Relaxed structures: WSe2 on PtTeSe

In the stack, the two sheets are strained by up to about 3% to share a cell.

The stack (Pt3Se11Te3W4), relaxed in r2SCAN+rVV10:
21
Lattice="6.6236 0 0 3.3118 5.7362 0 0 0 23.556" pbc="T T F"
Te 7.727 1.912 6.996
Te 4.416 3.825 6.995
Te 7.728 5.735 6.995
Pt 0 0 8.421
Pt 3.311 1.912 8.417
Pt 6.624 3.824 8.42
Se 2.21 0.005 9.729
Se 5.516 1.912 9.733
Se 2.209 3.819 9.731
Se 3.621 2.082 13.22
Se 6.937 2.083 13.222
Se 5.277 4.946 13.228
Se 8.589 4.953 13.225
W 0.31 0.171 14.889
W 3.622 0.171 14.889
W 1.966 3.039 14.889
W 5.278 3.037 14.889
Se 3.622 2.082 16.553
Se 6.934 2.082 16.554
Se 5.278 4.95 16.554
Se 8.59 4.95 16.554
